Relaxed structures: Pm-3m CoAl(110) on P4/mmm MnAl(201)

2 cells of CoAl(110) on 1 of MnAl(201), with [001] along [010]; the film is strained by −0.9% and −4.9% in the plane and +1.0% along its normal. The learned potential PET-MAD placed the film on the substrate, for up to three pairs of terminations. DFT then relaxed up to 6 Å on each side of the interface, with the rest of the substrate held and the rest of the film rigid, and the same atoms of each slab alone.

The interface (21 Al, 12 Co and 9 Mn atoms), relaxed in r2SCAN+rVV10:
42
Lattice="2.7903 0 0 0 7.5735 0 0 0 35.84" pbc="T T F"
Al 1.395 1.311 6.524
Mn 0 3.461 7.172
Al 1.395 5.612 7.821
Mn 0 0.189 8.469
Al 1.395 2.339 9.118
Mn 0 4.489 9.766
Al 1.395 6.64 10.415
Mn 0 1.217 11.063
Al 1.395 3.367 11.712
Mn 0 5.44 12.478
Al 1.395 0.085 13.002
Mn 0 2.29 13.573
Al 1.395 4.27 14.591
Mn 0 6.529 14.994
Al 1.395 1.223 15.418
Mn 0 3.107 16.829
Al 1.395 5.578 17.126
Mn 0 0.272 17.318
Co 0 1.772 19.237
Al 1.395 3.658 19.174
Co 0 5.568 19.204
Al 1.395 7.453 19.372
Al 1.395 1.798 21.252
Co 0 3.681 21.26
Al 1.395 5.554 21.257
Co 0 7.461 21.337
Co 0 1.787 23.291
Al 1.395 3.679 23.29
Co 0 5.571 23.296
Al 1.395 7.465 23.321
Al 1.395 1.785 25.326
Co 0 3.679 25.311
Al 1.395 5.572 25.326
Co 0 7.466 25.311
Co 0 1.786 27.291
Al 1.395 3.679 27.333
Co 0 5.572 27.291
Al 1.395 7.465 27.333
Co 0.001 3.681 29.24
Co 0.001 7.468 29.24
Al 1.396 1.789 29.438
Al 1.396 5.576 29.438

The slab of P4/mmm MnAl(201) alone (9 Al and 9 Mn atoms), relaxed in r2SCAN+rVV10:
18
Lattice="2.7903 0 0 0 7.5735 0 0 0 25.6" pbc="T T F"
Al 1.395 1.311 7.288
Mn 0 3.461 7.936
Al 1.395 5.612 8.585
Mn 0 0.189 9.233
Al 1.395 2.339 9.882
Mn 0 4.489 10.53
Al 1.395 6.64 11.179
Mn 0 1.217 11.827
Al 1.395 3.367 12.476
Mn 0 5.489 13.144
Al 1.395 0.107 13.762
Mn 0 2.259 14.445
Al 1.395 4.399 15.142
Mn 0 6.55 15.685
Al 1.395 1.121 16.345
Mn 2.79 3.243 17.206
Al 1.395 5.477 17.768
Mn 2.79 0.095 18.328

The strained slab of Pm-3m CoAl(110) alone (12 Al and 12 Co atoms), relaxed in r2SCAN+rVV10:
24
Lattice="2.7903 0 0 0 7.5735 0 0 0 24" pbc="T T F"
Al 1.4 2.986 6.819
Al 1.4 6.773 6.819
Co 0.004 1.093 7.026
Co 0.004 4.88 7.026
Al 1.4 1.093 8.95
Al 1.4 4.88 8.95
Co 0.004 2.986 8.985
Co 0.004 6.773 8.985
Co 0.004 1.093 10.989
Al 1.4 2.986 10.97
Co 0.004 4.88 10.989
Al 1.4 6.773 10.97
Al 1.399 1.093 13.008
Co 0.005 2.986 12.993
Al 1.399 4.879 13.008
Co 0.005 6.773 12.993
Co 0.004 1.093 14.973
Al 1.4 2.986 15.015
Co 0.004 4.88 14.973
Al 1.4 6.773 15.015
Co 0.006 2.989 16.922
Co 0.006 6.775 16.922
Al 1.401 1.097 17.12
Al 1.401 4.883 17.12

The interface (21 Al, 12 Co and 9 Mn atoms), relaxed in r2SCAN+rVV10:
42
Lattice="2.7903 0 0 0 7.5735 0 0 0 36" pbc="T T F"
Mn 0 6.734 6.542
Al 1.395 1.311 7.19
Mn 0 3.461 7.839
Al 1.395 5.612 8.487
Mn 0 0.189 9.136
Al 1.395 2.339 9.784
Mn 0 4.489 10.433
Al 1.395 6.64 11.081
Mn 0 1.217 11.73
Al 1.395 3.312 12.46
Mn 0 5.513 13.008
Al 1.395 0.1 13.618
Mn 0 2.159 14.528
Al 1.395 4.404 14.961
Mn 0 6.645 15.512
Al 1.395 1.03 16.813
Mn 0 3.325 16.997
Al 1.395 5.537 17.374
Co 0 1.623 19.047
Al 1.395 3.513 19.261
Co 0 5.405 19.319
Al 1.395 7.313 19.299
Al 1.395 1.63 21.206
Co 0 3.511 21.291
Al 1.395 5.408 21.301
Co 0 7.313 21.291
Co 0 1.627 23.27
Al 1.395 3.513 23.304
Co 0 5.417 23.303
Al 1.395 7.317 23.307
Al 1.395 1.63 25.322
Co 0 3.524 25.308
Al 1.395 5.417 25.322
Co 0 7.31 25.308
Co 0 1.63 27.288
Al 1.395 3.523 27.33
Co 0 5.417 27.288
Al 1.395 7.31 27.33
Co 0.001 3.526 29.237
Co 0.001 7.313 29.237
Al 1.396 1.634 29.435
Al 1.396 5.421 29.435

The slab of P4/mmm MnAl(201) alone (9 Al and 9 Mn atoms), relaxed in r2SCAN+rVV10:
18
Lattice="2.7903 0 0 0 7.5735 0 0 0 25.6" pbc="T T F"
Mn 0 6.734 7.288
Al 1.395 1.311 7.936
Mn 0 3.461 8.585
Al 1.395 5.612 9.233
Mn 0 0.189 9.882
Al 1.395 2.339 10.53
Mn 0 4.489 11.179
Al 1.395 6.64 11.827
Mn 0 1.217 12.476
Al 1.395 3.358 13.14
Mn 0 5.514 13.77
Al 1.395 0.085 14.446
Mn 0 2.228 15.08
Al 1.395 4.405 15.72
Mn 0 6.552 16.388
Al 1.395 1.076 17.141
Mn 0 3.298 17.704
Al 1.395 5.461 18.29
